Relaxed structures from a DFT study of these cases:
- an O vacancy near the interface of amorphous HfO2 on amorphous InGaZn4O7
- an O vacancy with added 2 H near the interface of amorphous HfO2 on amorphous InGaZn4O7

They can include metastable forms and reference structures, such as a clean host or a free molecule. Learned potentials proposed many of the starting structures, and made any amorphous part.

A periodic cell (Ga11H2Hf40In11O156Zn44), relaxed in r2SCAN:
264
Lattice="11 0 0 0 11 0 0 0 26.5684" pbc="T T T"
O 4.401 8.607 0.083
O 10.946 7.115 0.544
O 2.965 6.449 0.624
In 1.472 2.535 0.851
O 6.758 8.969 0.917
O 9.706 9.493 0.871
Zn 7.331 7.113 1.118
Zn 0.115 10.81 1.053
O 1.896 9.993 1.199
O 6.167 5.555 1.295
Zn 2.878 8.369 1.416
Zn 5.885 1.8 1.456
O 1.281 4.494 1.462
O 5.177 10.979 1.504
In 7.976 10.504 1.604
O 10.841 1.58 2.005
Zn 4.414 5.985 1.969
Zn 3.315 0.056 2.089
Zn 10.146 7.907 2.183
O 7.776 1.448 2.288
O 2.61 1.839 2.461
O 5.351 3.271 2.55
Zn 5.524 9.133 2.527
O 8.877 4.129 2.646
Zn 6.9 4.364 2.689
Ga 9.275 2.366 2.764
O 8.398 7.256 2.777
O 4.208 7.792 2.83
Zn 1.436 5.17 3.224
O 3.424 5.407 3.587
O 0.078 6.504 3.624
O 7.027 9.955 3.58
Zn 0.959 1.828 3.71
In 3.708 3.207 3.745
O 10.251 9.168 3.882
O 3.961 10.552 3.946
In 9.019 5.701 4.113
Zn 5.751 0.236 4.371
O 1.682 3.516 4.419
O 9.93 1.866 4.494
O 2.165 8.34 4.509
Zn 8.19 8.691 4.472
O 7.067 4.872 4.605
Ga 3.588 7.023 4.589
Ga 0.384 7.942 4.75
Zn 10.121 10.93 4.697
O 5.007 2.048 5.013
O 1.248 0.28 5.065
Ga 2.718 10.011 5.128
Zn 6.354 3.351 5.465
O 8.261 7.183 5.667
O 5.045 7.376 5.653
O 10.038 4.942 5.847
Zn 1.031 4.665 5.912
Zn 9.544 3.05 6.091
Zn 6.508 6.131 6.087
O 8.873 10.347 6.073
O 2.378 6.072 6.226
O 5.973 10.836 6.374
Ga 1.163 1.325 6.625
O 0.089 7.912 6.56
O 7.752 2.391 6.711
Zn 5.344 8.966 6.701
Zn 4.652 1.321 6.762
O 3.261 9.451 6.843
Ga 7.673 0.477 6.891
O 0.434 2.966 6.922
O 5.35 4.487 6.879
In 9.463 6.535 7.311
Zn 10.185 9.533 7.327
O 2.832 1.095 7.386
Zn 3.683 5.244 7.45
Zn 1.974 7.626 7.524
O 0.097 0.254 7.702
O 7.644 5.491 7.971
O 6.335 8.306 8.311
In 6.621 3.6 8.385
Ga 2.645 10.423 8.418
O 5.188 2.015 8.526
O 7.695 0.244 8.718
Zn 0.607 3.844 8.713
O 10.713 5.566 8.735
O 3.463 6.847 8.814
O 9.424 8.374 8.753
O 2.576 4.088 8.889
O 1.48 9.04 8.859
Zn 3.293 2.309 9.223
Ga 0.22 0.898 9.43
Zn 4.61 8.309 9.37
Zn 5.751 0.467 9.502
In 6.704 6.404 9.592
O 4.188 10.211 9.551
In 7.706 9.304 9.708
O 2.024 0.738 9.827
O 10.609 2.555 9.817
O 5.316 4.849 10.1
In 10.937 8.922 10.285
Zn 8.288 1.333 10.412
O 7.357 3.07 10.43
In 3.265 5.467 10.414
O 10.095 10.873 10.428
Ga 10.258 5.884 10.457
O 5.98 7.957 10.831
O 8.409 6.101 10.885
O 6.862 0.023 11.056
O 4 2.02 11.145
O 0.446 7.11 11.163
Zn 5.534 3.272 11.314
O 8.797 8.907 11.526
In 3.326 10.893 11.46
Zn 8.391 4.232 11.625
O 10.39 4.514 11.718
Zn 10.691 2.577 11.771
O 1.579 9.756 11.952
O 2.238 4.587 12.092
O 3.667 6.775 12.172
Zn 2.032 7.895 12.188
Zn 2.584 2.69 12.306
Zn 9.399 10.614 12.271
O 9.024 1.56 12.422
Zn 8.305 7.339 12.512
Ga 5.124 7.835 12.515
O 4.692 9.651 12.609
Zn 6.565 10.27 12.703
O 0.962 1.791 12.987
Zn 0.534 5.432 13.046
O 5.19 3.848 13.243
O 6.531 7.004 13.411
O 3.669 0.789 13.573
O 8.201 4.121 13.575
Zn 3.411 5.114 13.602
Zn 1.001 10.685 13.684
O 1.391 7.075 13.819
Zn 6.499 5.085 13.913
O 9.489 6.677 13.911
O 10.164 9.905 13.918
Ga 8.368 2.32 14.029
H 2.845 0.889 14.078
H 6.823 1.779 14.178
O 7.128 9.577 14.333
O 2.859 3.064 14.398
Zn 10.751 8.048 14.375
O 10.929 4.343 14.631
Zn 4.234 10.109 14.672
Hf 4.714 2.424 14.767
O 4.536 8.116 14.794
O 2.263 9.617 14.866
Hf 0.901 2.607 15.008
O 9.661 1.817 15.287
Hf 9.249 5.244 15.338
O 3.106 5.672 15.449
Hf 8.774 10.196 15.449
O 1.143 0.721 15.496
Hf 2.582 7.64 15.467
Hf 6.491 7.797 15.549
O 7.213 5.861 15.611
O 4.886 0.733 15.946
O 5.024 3.775 16.128
O 8.479 8.315 16.147
O 0.668 7.896 16.202
O 8.143 3.749 16.253
O 7.642 0.548 16.432
O 10.307 9.961 16.667
O 1.742 3.262 16.77
Hf 1.373 10.23 16.877
O 5.918 9.162 16.993
O 9.775 5.999 17.121
O 5.421 6.63 17.059
Hf 3.294 4.615 17.197
O 2.934 8.793 17.204
Hf 8.764 2.103 17.316
Hf 6.609 4.771 17.438
Hf 5.914 0.131 17.637
Hf 10.167 7.968 17.553
O 1.984 0.688 18.059
O 10.246 3.505 18.122
Hf 4.509 7.991 18.204
O 10.233 1.011 18.29
O 2.934 6.269 18.288
O 7.276 2.964 18.402
Hf 0.926 2.28 18.526
O 4.872 4.339 18.523
O 0.41 9.34 18.695
O 7.688 5.87 18.773
O 7.588 0.416 18.91
O 8.768 8.704 18.912
O 4.78 9.954 18.938
O 5.116 1.536 19.178
O 2.33 3.833 19.152
Hf 9.582 5.133 19.208
O 0.2 6.754 19.22
Hf 9.398 10.622 19.592
O 5.642 7.471 19.839
Hf 4.211 3.263 20.101
Hf 1.817 5.688 20.089
Hf 7.681 7.718 20.304
Hf 7.245 2.055 20.364
Hf 4.399 0.024 20.549
O 0.687 2.015 20.526
O 8.671 3.696 20.454
Hf 1.141 8.865 20.456
O 2.756 7.577 20.613
O 2.438 10.377 20.605
O 10.982 4.678 20.739
O 9.027 1.175 20.827
O 8.999 6.438 20.952
O 5.905 3.466 21.112
O 10.905 10.399 21.076
O 3.385 1.708 21.212
O 3.525 4.968 21.192
O 8.376 9.556 21.268
O 6.213 0.535 21.388
Hf 10.077 2.777 21.576
Hf 4.707 7.418 21.686
Hf 1.623 0.774 21.913
O 4.736 9.485 21.875
O 10.983 8.003 22.05
O 6.732 8.019 22.158
O 1.406 5.941 22.313
Hf 10.203 5.928 22.512
O 5.753 5.911 22.599
O 7.809 2.539 22.662
Hf 6.621 10.069 22.717
O 1.695 3.175 22.907
Hf 9.929 9.892 22.881
O 10.84 1.169 22.956
Hf 6.541 4.101 22.998
O 1.628 9.729 23.033
Hf 2.899 4.623 23.133
O 10.295 3.971 23.212
O 8.27 5.504 23.449
O 3.587 7.345 23.367
Hf 1.553 7.71 23.477
O 8.311 10.91 23.549
O 4.612 3.5 23.623
O 2.366 0.974 23.845
O 8.87 8.275 23.767
Hf 7.123 7.107 24.1
O 5.744 0.609 24.197
Hf 0.525 2.454 24.523
O 10.948 6.729 24.468
O 6.099 8.919 24.488
Hf 7.746 1.514 24.661
O 2.439 5.684 24.81
O 10.781 9.706 24.775
Hf 4.077 1.892 24.859
Zn 9.142 4.15 24.919
O 7.195 3.591 24.979
O 9.539 2.105 25.11
Hf 1.864 10.414 25.113
O 5.614 6.102 25.214
O 2.123 8.375 25.306
Hf 3.92 7.134 25.462
O 2.408 2.944 25.57
O 10.987 4.115 25.734
Hf 9.852 8.119 25.663
O 3.705 0.044 25.772
O 8.181 7.035 25.909
O 0.808 0.918 26.054
Hf 5.584 10.18 26.069
O 7.316 0.362 26.294
Zn 5.924 4.4 26.281
O 5.141 2.593 26.365
Hf 1.099 5.657 26.399

A periodic cell (Ga11H2Hf40In11O156Zn44), relaxed in r2SCAN:
264
Lattice="11 0 0 0 11 0 0 0 26.5684" pbc="T T T"
O 4.405 8.63 0.102
O 10.958 7.125 0.549
O 2.969 6.468 0.637
In 1.479 2.538 0.833
O 6.772 8.964 0.91
O 9.708 9.495 0.872
Zn 0.122 10.806 1.023
Zn 7.336 7.106 1.109
O 1.891 9.989 1.235
O 6.17 5.542 1.308
Zn 2.874 8.369 1.429
Zn 5.915 1.805 1.452
O 1.3 4.491 1.455
O 5.205 10.984 1.507
In 7.978 10.498 1.606
Zn 3.334 0.054 2.048
O 10.857 1.576 1.982
Zn 4.414 5.981 1.958
Zn 10.142 7.901 2.173
O 7.795 1.436 2.3
O 2.627 1.834 2.438
Zn 5.529 9.122 2.506
Ga 9.299 2.349 2.748
O 5.424 3.217 2.651
O 8.905 4.113 2.653
Zn 6.938 4.37 2.672
O 8.4 7.236 2.778
O 4.229 7.772 2.836
Zn 1.439 5.139 3.222
O 3.429 5.377 3.579
O 0.077 6.455 3.627
O 7.025 9.938 3.587
Zn 0.978 1.79 3.679
In 3.701 3.181 3.732
O 10.272 9.125 3.867
O 3.958 10.511 3.909
In 9.034 5.686 4.117
Zn 5.727 0.2 4.372
O 1.681 3.481 4.412
O 9.961 1.814 4.468
O 2.167 8.279 4.477
Zn 8.188 8.664 4.47
O 7.084 4.852 4.612
Ga 3.608 6.992 4.57
Ga 0.388 7.894 4.74
Zn 10.137 10.882 4.675
O 1.258 0.241 5.034
O 4.958 1.993 5.04
Ga 2.712 9.96 5.075
Zn 6.301 3.314 5.33
O 8.268 7.15 5.664
O 5.04 7.317 5.669
Zn 1.033 4.629 5.91
O 10.038 4.9 5.852
Zn 9.582 3 6.032
O 8.881 10.253 6.031
Zn 6.519 6.098 6.098
O 2.385 6.003 6.255
O 5.945 10.792 6.383
O 0.091 7.852 6.546
Ga 1.171 1.288 6.589
O 7.79 2.275 6.604
Zn 5.324 8.913 6.71
Zn 4.682 1.315 6.818
O 3.228 9.393 6.789
Ga 7.679 0.36 6.854
O 0.446 2.922 6.913
O 5.37 4.392 6.889
In 9.456 6.508 7.319
Zn 10.19 9.468 7.326
O 2.841 1.06 7.359
Zn 3.708 5.178 7.467
Zn 1.943 7.53 7.541
O 0.076 0.213 7.643
O 7.632 5.461 7.957
In 6.845 3.466 8.176
O 6.313 8.226 8.296
Ga 2.588 10.336 8.331
O 5.215 2.003 8.645
O 7.667 0.131 8.678
Zn 0.588 3.811 8.703
O 10.675 5.512 8.743
O 9.409 8.322 8.737
O 3.457 6.758 8.832
O 1.427 8.969 8.84
O 2.563 4.036 8.909
Zn 3.171 2.218 9.163
Zn 5.769 0.282 9.417
Ga 0.137 0.85 9.38
Zn 4.609 8.225 9.36
O 4.151 10.133 9.441
In 6.622 6.228 9.624
O 1.949 0.649 9.722
O 10.637 2.523 9.821
In 7.678 9.171 9.751
O 7.417 3.021 10.288
In 10.887 8.874 10.322
Zn 8.277 1.238 10.384
O 5.22 4.809 10.428
O 10.004 10.856 10.396
In 3.15 5.431 10.465
Ga 10.215 5.819 10.471
Zn 5.487 2.875 10.7
O 5.997 7.867 10.808
O 8.362 6.043 10.886
O 3.893 1.871 11.14
O 0.464 7.02 11.128
O 6.864 10.911 11.051
In 3.192 10.798 11.291
O 8.89 8.789 11.5
Zn 8.311 4.181 11.652
O 10.326 4.461 11.741
Zn 10.693 2.539 11.788
O 1.455 9.736 11.904
O 3.612 6.793 12.14
O 2.154 4.571 12.173
H 5.231 4.586 12.218
Zn 1.999 7.907 12.182
Zn 9.232 10.567 12.254
O 8.961 1.581 12.404
Zn 2.677 2.707 12.365
O 4.47 9.548 12.4
Zn 8.261 7.283 12.542
Ga 5.121 7.806 12.481
Zn 6.2 10.631 12.812
O 1.019 1.764 12.973
O 5.054 4.29 13.142
Zn 0.42 5.481 13.07
O 6.503 7.046 13.466
O 8.141 4.201 13.605
Zn 3.339 5.276 13.613
O 4.855 0.724 13.733
Zn 0.951 10.837 13.663
O 1.356 7.141 13.834
O 9.573 6.668 13.885
O 10.143 10.002 13.882
Ga 8.323 2.392 14.005
H 6.768 2.054 14.236
Zn 6.436 5.083 14.239
O 7.133 9.685 14.247
Zn 10.707 8.166 14.337
O 3.039 2.898 14.357
Zn 4.031 10.105 14.37
O 10.931 4.261 14.659
O 4.46 8.189 14.743
O 2.181 9.769 14.846
Hf 4.838 2.279 14.977
Hf 1.137 2.676 14.998
O 9.401 1.617 15.277
Hf 9.309 5.291 15.386
Hf 8.712 10.416 15.379
O 3.019 5.756 15.46
Hf 2.535 7.738 15.471
Hf 6.484 7.932 15.521
O 0.977 0.864 15.609
O 7.351 6.032 15.703
O 5.259 4.069 15.928
O 8.433 8.461 16.118
O 0.613 8.073 16.18
O 8.211 3.815 16.279
O 7.464 0.61 16.47
O 4.661 1.185 16.533
O 10.2 10.1 16.657
O 1.894 3.342 16.767
O 5.807 9.263 16.943
Hf 1.291 10.323 16.894
O 5.4 6.696 17.036
O 9.85 6.11 17.139
Hf 3.389 4.729 17.192
O 2.879 8.853 17.216
Hf 8.726 2.109 17.327
Hf 6.66 4.829 17.436
Hf 10.042 8.128 17.476
Hf 5.886 0.199 17.755
O 1.954 0.729 18.1
O 10.29 3.588 18.093
Hf 4.498 8.057 18.19
O 10.217 1.108 18.323
O 2.98 6.323 18.319
O 7.295 3.036 18.42
Hf 0.951 2.36 18.515
O 4.92 4.298 18.471
O 0.293 9.454 18.68
O 7.737 5.957 18.794
O 7.628 0.502 18.938
O 8.706 8.773 18.913
O 4.813 9.958 19.033
O 2.372 3.88 19.172
Hf 9.625 5.183 19.22
O 5.189 1.564 19.327
O 0.304 6.892 19.344
Hf 9.424 10.672 19.605
O 5.633 7.479 19.832
Hf 4.227 3.278 20.11
Hf 1.856 5.725 20.122
Hf 7.68 7.716 20.291
Hf 7.26 2.09 20.41
O 8.712 3.728 20.449
Hf 1.097 8.825 20.396
O 0.718 2.038 20.512
Hf 4.409 0.029 20.634
O 2.444 10.355 20.605
O 0.018 4.705 20.726
O 2.763 7.609 20.663
O 9.054 1.201 20.872
O 9.033 6.47 20.963
O 5.921 3.524 21.125
O 10.931 10.403 21.08
O 3.385 1.73 21.229
O 3.572 5.011 21.215
O 8.404 9.574 21.294
O 6.25 0.537 21.442
Hf 10.124 2.803 21.561
Hf 4.718 7.43 21.69
Hf 1.63 0.76 21.892
O 4.753 9.491 21.938
O 6.752 8.018 22.147
O 10.999 8.033 22.064
O 1.42 5.957 22.33
Hf 10.223 5.952 22.523
O 5.764 5.938 22.643
O 7.796 2.555 22.669
Hf 6.674 10.054 22.723
O 1.709 3.219 22.913
Hf 9.948 9.909 22.879
O 10.864 1.186 22.951
Hf 6.548 4.121 23.017
Hf 2.926 4.652 23.148
O 1.641 9.761 23.059
O 10.309 3.989 23.204
O 3.603 7.346 23.381
O 8.286 5.513 23.46
Hf 1.577 7.74 23.468
O 4.627 3.514 23.643
O 8.334 10.921 23.577
O 2.396 0.998 23.831
O 8.876 8.286 23.773
Hf 7.132 7.113 24.107
O 5.75 0.628 24.237
Hf 0.542 2.477 24.507
O 10.972 6.75 24.47
O 6.119 8.924 24.501
Hf 7.76 1.528 24.665
O 2.463 5.694 24.833
O 10.79 9.719 24.785
Hf 4.088 1.903 24.869
Zn 9.152 4.165 24.917
O 7.202 3.6 24.997
O 9.554 2.126 25.102
Hf 1.874 10.434 25.092
O 5.625 6.124 25.245
O 2.14 8.396 25.305
Hf 3.928 7.157 25.472
O 2.413 2.959 25.565
O 10.995 4.132 25.731
Hf 9.864 8.127 25.659
O 3.705 0.063 25.795
O 8.201 7.028 25.913
O 0.819 0.929 26.042
Hf 5.593 10.198 26.065
O 7.325 0.383 26.31
Zn 5.92 4.41 26.274
O 5.121 2.621 26.406
Hf 1.108 5.666 26.398

A periodic cell (Ga11H2Hf40In11O156Zn44), relaxed in r2SCAN:
264
Lattice="11 0 0 0 11 0 0 0 26.5684" pbc="T T T"
O 4.397 8.615 0.144
O 10.954 7.113 0.56
O 2.963 6.47 0.65
In 1.451 2.516 0.853
O 6.778 8.963 0.911
O 9.712 9.49 0.873
Zn 0.148 10.782 1.048
Zn 7.338 7.099 1.111
O 6.169 5.542 1.317
Zn 5.892 1.791 1.434
Zn 2.857 8.362 1.439
O 1.865 9.965 1.45
O 1.289 4.482 1.478
O 5.165 10.974 1.526
In 7.985 10.507 1.589
O 10.841 1.567 2.029
Zn 4.417 6.004 1.971
Zn 3.318 0.057 2.149
Zn 10.154 7.916 2.181
O 7.785 1.437 2.316
O 2.607 1.852 2.482
Zn 5.534 9.13 2.493
O 5.376 3.237 2.583
O 8.881 4.119 2.687
Zn 6.905 4.357 2.702
Ga 9.283 2.355 2.784
O 8.411 7.252 2.787
O 4.23 7.797 2.872
Zn 1.451 5.171 3.228
O 3.434 5.417 3.614
O 7.031 9.951 3.582
Zn 0.969 1.831 3.722
In 3.713 3.209 3.744
O 0.094 6.501 3.657
O 10.245 9.171 3.909
O 3.963 10.581 4.01
In 9.021 5.708 4.128
Zn 5.764 0.228 4.379
O 1.696 3.52 4.448
O 9.94 1.87 4.524
Zn 8.196 8.694 4.469
O 7.065 4.876 4.629
Ga 3.608 7.05 4.592
O 2.173 8.349 4.566
Zn 10.124 10.932 4.73
Ga 0.387 7.95 4.769
O 5.005 2.056 5.04
O 1.244 0.293 5.104
Ga 2.716 10.027 5.171
Zn 6.345 3.356 5.48
O 8.249 7.194 5.679
O 5.028 7.373 5.715
Zn 1.02 4.686 5.925
O 10.021 4.957 5.868
Zn 9.537 3.064 6.113
Zn 6.505 6.135 6.104
O 8.877 10.369 6.107
O 2.347 6.087 6.275
O 5.983 10.841 6.381
O 0.067 7.932 6.573
Ga 1.151 1.354 6.652
O 7.744 2.41 6.734
Zn 5.341 8.979 6.742
Zn 4.649 1.301 6.776
Ga 7.673 0.487 6.931
O 0.435 3.001 6.939
O 5.329 4.491 6.889
O 3.269 9.488 6.886
In 9.444 6.575 7.331
O 2.823 1.127 7.403
Zn 10.198 9.561 7.39
Zn 3.684 5.293 7.469
Zn 1.949 7.648 7.567
O 0.043 0.325 7.716
O 7.611 5.509 7.974
O 6.329 8.329 8.337
In 6.568 3.631 8.424
O 5.2 2.005 8.525
Ga 2.623 10.455 8.46
O 7.674 0.257 8.741
Zn 0.615 3.897 8.732
O 10.676 5.588 8.731
O 3.467 6.894 8.839
O 9.398 8.395 8.773
O 1.395 9.104 8.824
O 2.582 4.139 8.879
Zn 3.281 2.347 9.221
Zn 4.616 8.35 9.44
Ga 0.184 0.951 9.452
Zn 5.742 0.489 9.577
In 6.71 6.447 9.601
O 4.16 10.242 9.581
O 1.989 0.769 9.826
O 10.622 2.624 9.822
In 7.709 9.323 9.799
O 5.333 4.867 10.039
O 7.351 3.097 10.427
In 3.273 5.493 10.437
In 10.936 8.991 10.378
O 10.041 10.954 10.448
Zn 8.223 1.321 10.488
Ga 10.263 5.946 10.464
O 6.039 7.992 10.842
O 8.408 6.145 10.871
O 3.981 2.098 11.074
O 0.528 7.121 11.08
O 6.879 10.923 11.072
Zn 5.525 3.296 11.345
O 8.946 8.891 11.519
In 3.287 10.966 11.507
Zn 8.38 4.294 11.633
O 10.395 4.579 11.715
Zn 10.607 2.636 11.779
O 1.532 9.769 11.902
O 2.275 4.581 12.068
O 3.704 6.863 12.06
Zn 2.078 7.945 12.17
Zn 9.365 10.653 12.323
Zn 2.581 2.628 12.396
O 8.925 1.611 12.46
Ga 5.151 7.911 12.547
Zn 8.294 7.408 12.558
O 4.635 9.684 12.569
Zn 6.296 10.741 12.92
O 0.845 1.879 12.996
Zn 0.573 5.457 13.053
H 5.783 1.274 13.184
O 5.165 3.901 13.192
O 6.527 7 13.398
O 3.353 0.825 13.479
O 8.238 4.237 13.563
Zn 3.438 5.033 13.62
Zn 1.157 10.899 13.714
O 1.434 7.105 13.778
O 9.547 6.777 13.903
O 10.232 10.009 13.917
Zn 6.47 5.059 13.969
Ga 8.378 2.447 14.091
O 7.174 9.585 14.228
Zn 10.839 8.159 14.327
O 2.84 3.15 14.394
H 6.94 2.131 14.642
Hf 4.658 2.221 14.599
Zn 4.034 10.212 14.565
O 10.955 4.429 14.664
O 4.516 8.181 14.734
O 2.155 9.617 14.904
Hf 0.907 2.649 15.011
O 9.722 1.929 15.288
Hf 9.29 5.365 15.353
O 3.137 5.699 15.417
Hf 8.768 10.164 15.401
Hf 2.583 7.647 15.468
Hf 6.465 7.82 15.514
O 1.109 0.801 15.615
O 7.222 5.893 15.599
O 4.853 0.657 15.894
O 5.032 3.698 16.025
O 8.472 8.299 16.127
O 0.666 7.807 16.193
O 8.238 3.844 16.282
O 7.695 0.51 16.444
O 10.323 9.929 16.617
O 1.751 3.29 16.796
Hf 1.371 10.268 16.902
O 5.387 6.614 17.008
O 5.93 9.139 16.986
Hf 3.347 4.56 17.093
Hf 8.825 2.125 17.239
O 9.797 6.021 17.201
O 2.923 8.781 17.213
Hf 6.593 4.715 17.365
Hf 10.176 8.001 17.533
Hf 5.923 0.095 17.604
O 2.014 0.697 18.115
O 10.26 3.499 18.14
Hf 4.491 7.946 18.198
O 10.222 1.002 18.276
O 7.265 2.863 18.315
O 2.963 6.21 18.259
Hf 0.941 2.285 18.531
O 4.875 4.269 18.477
O 0.36 9.41 18.684
O 7.638 5.787 18.754
O 7.537 0.289 18.942
O 8.765 8.67 18.915
O 4.772 9.928 18.91
O 5.126 1.507 19.181
O 2.329 3.795 19.198
Hf 9.523 5.098 19.204
O 0.31 6.889 19.322
Hf 9.396 10.601 19.559
O 5.65 7.453 19.833
Hf 1.865 5.683 20.042
Hf 4.205 3.236 20.075
Hf 7.208 1.987 20.284
Hf 7.669 7.716 20.306
O 8.626 3.643 20.409
Hf 1.094 8.771 20.406
O 0.643 2.001 20.539
Hf 4.37 10.981 20.519
O 2.798 7.57 20.563
O 2.416 10.309 20.572
O 10.942 4.686 20.734
O 8.99 1.129 20.813
O 8.987 6.416 20.925
O 5.908 3.41 21.102
O 10.893 10.349 21.07
O 3.346 1.67 21.166
O 3.579 5.004 21.168
O 8.364 9.523 21.282
O 6.179 0.513 21.399
Hf 10.012 2.735 21.574
Hf 4.697 7.388 21.668
Hf 1.599 0.713 21.847
O 4.716 9.454 21.868
O 10.954 7.988 22.08
O 6.715 7.997 22.17
O 1.421 5.96 22.297
Hf 10.235 5.891 22.452
O 5.746 5.882 22.634
O 7.868 2.525 22.681
Hf 6.58 10.057 22.723
O 10.845 1.155 22.949
Hf 9.886 9.87 22.856
O 1.758 3.269 22.971
Hf 6.56 4.066 22.963
O 1.658 9.714 23.016
Hf 2.976 4.698 23.127
O 10.315 3.94 23.203
O 8.284 5.49 23.424
O 3.57 7.296 23.357
Hf 1.533 7.706 23.487
O 4.638 3.486 23.628
O 8.284 10.89 23.559
O 2.36 0.998 23.793
O 8.832 8.274 23.797
Hf 7.113 7.075 24.094
O 5.731 0.586 24.216
Hf 0.554 2.471 24.487
O 10.958 6.71 24.489
O 6.037 8.881 24.507
Hf 7.765 1.513 24.66
O 10.79 9.664 24.742
O 2.462 5.687 24.849
Hf 4.064 1.895 24.852
Zn 9.151 4.146 24.894
O 7.195 3.587 24.97
Hf 1.848 10.43 25.019
O 9.553 2.096 25.108
O 5.602 6.109 25.251
O 2.152 8.409 25.302
Hf 3.923 7.167 25.47
O 2.408 2.907 25.605
O 10.996 4.102 25.744
Hf 9.847 8.094 25.651
O 3.674 0.03 25.763
O 8.188 6.989 25.914
O 0.815 0.882 26.054
Hf 5.563 10.181 26.063
O 7.288 0.381 26.316
Zn 5.918 4.399 26.263
O 5.132 2.594 26.37
Hf 1.099 5.646 26.404
